Relaxed surfaces of In2W3O12 (Pbcn)

Miller indices refer to the conventional cell with roughly a = 13.7 Å, b = 9.9 Å, c = 10.0 Å. A slab's termination, or an adsorbate's site, needn't be the most stable one. Unless it was free, the lattice is the bulk crystal's, which may come from another functional.

A (100) slab with H added as an adsorbate (HIn8O48W12, net moment 1 μB), relaxed in RPBE with the first 50 atoms held:
69
Lattice="9.8993 0 0 0 9.9917 0 0 0 28.3082" pbc="T T F"
O 6.73 4.773 6.255
O 3.169 9.769 6.255
O 6.432 2.016 7.075
O 3.467 7.012 7.075
W 5.978 3.76 7.434
O 4.157 4.011 7.383
W 3.921 8.756 7.434
O 5.742 9.007 7.383
In 7.343 0.302 7.897
In 2.556 5.297 7.897
O 9.145 1.555 8.318
O 0.754 6.551 8.318
O 1.279 3.637 8.443
O 8.62 8.633 8.443
O 6.626 4.228 9.051
O 3.273 9.224 9.051
W 0.287 2.498 9.431
W 9.613 7.494 9.431
O 6.731 0.634 9.877
O 3.168 5.63 9.877
O 1.316 1.364 10.352
O 8.583 6.359 10.352
O 9.151 3.391 10.59
O 0.748 8.387 10.59
In 7.426 4.665 11.06
In 2.473 9.66 11.06
O 4.25 0.88 11.396
W 6.025 1.125 11.44
O 5.65 5.876 11.396
W 3.875 6.12 11.44
O 6.356 2.87 11.698
O 3.543 7.865 11.698
O 6.752 0.129 12.742
O 3.147 5.125 12.742
O 1.803 0.129 13.066
O 8.097 5.125 13.066
O 1.407 2.87 14.11
O 8.493 7.865 14.11
O 9.199 0.88 14.412
W 1.075 1.125 14.368
O 0.7 5.876 14.412
W 8.824 6.12 14.368
In 2.477 4.665 14.748
In 7.423 9.66 14.748
O 4.201 3.391 15.218
O 5.698 8.387 15.218
O 6.266 1.364 15.456
O 3.633 6.359 15.456
O 1.782 0.634 15.931
O 8.118 5.63 15.931
W 5.258 2.514 16.389
W 4.664 7.488 16.379
O 1.613 4.411 16.83
O 8.118 9.197 16.781
O 3.638 8.58 17.332
O 6.272 3.64 17.389
O 4.239 1.616 17.518
O 5.634 6.538 17.561
In 7.39 5.357 17.886
In 2.365 0.269 18.073
W 8.733 8.733 18.413
O 0.651 8.815 18.431
W 1.004 4.18 18.486
O 9.107 4.193 18.499
O 8.235 7.01 18.856
O 1.538 2.623 19.067
H 1.55 6.455 19.473
O 1.715 5.506 19.629
O 8.1 9.838 19.587

A (100) slab with H added as an adsorbate (HIn8O48W12, net moment 1 μB), relaxed in RPBE with the first 50 atoms held:
69
Lattice="9.8993 0 0 0 9.9917 0 0 0 28.3082" pbc="T T F"
O 6.73 4.773 6.255
O 3.169 9.769 6.255
O 6.432 2.016 7.075
O 3.467 7.012 7.075
W 5.978 3.76 7.434
O 4.157 4.011 7.383
W 3.921 8.756 7.434
O 5.742 9.007 7.383
In 7.343 0.302 7.897
In 2.556 5.297 7.897
O 9.145 1.555 8.318
O 0.754 6.551 8.318
O 1.279 3.637 8.443
O 8.62 8.633 8.443
O 6.626 4.228 9.051
O 3.273 9.224 9.051
W 0.287 2.498 9.431
W 9.613 7.494 9.431
O 6.731 0.634 9.877
O 3.168 5.63 9.877
O 1.316 1.364 10.352
O 8.583 6.359 10.352
O 9.151 3.391 10.59
O 0.748 8.387 10.59
In 7.426 4.665 11.06
In 2.473 9.66 11.06
O 4.25 0.88 11.396
W 6.025 1.125 11.44
O 5.65 5.876 11.396
W 3.875 6.12 11.44
O 6.356 2.87 11.698
O 3.543 7.865 11.698
O 6.752 0.129 12.742
O 3.147 5.125 12.742
O 1.803 0.129 13.066
O 8.097 5.125 13.066
O 1.407 2.87 14.11
O 8.493 7.865 14.11
O 9.199 0.88 14.412
W 1.075 1.125 14.368
O 0.7 5.876 14.412
W 8.824 6.12 14.368
In 2.477 4.665 14.748
In 7.423 9.66 14.748
O 4.201 3.391 15.218
O 5.698 8.387 15.218
O 6.266 1.364 15.456
O 3.633 6.359 15.456
O 1.782 0.634 15.931
O 8.118 5.63 15.931
W 5.268 2.526 16.389
W 4.669 7.482 16.377
O 1.675 4.295 16.836
O 8.05 9.232 16.79
O 3.644 8.581 17.328
O 6.292 3.656 17.378
O 4.244 1.643 17.532
O 5.636 6.529 17.554
In 7.414 5.386 17.9
In 2.381 0.208 18.035
W 8.67 8.811 18.428
O 0.574 8.998 18.422
W 1.051 4.326 18.51
O 9.145 4.277 18.522
O 8.201 7.079 18.859
O 1.621 5.752 19.284
O 1.685 2.798 19.464
O 7.982 9.901 19.59
H 2.304 2.89 20.207
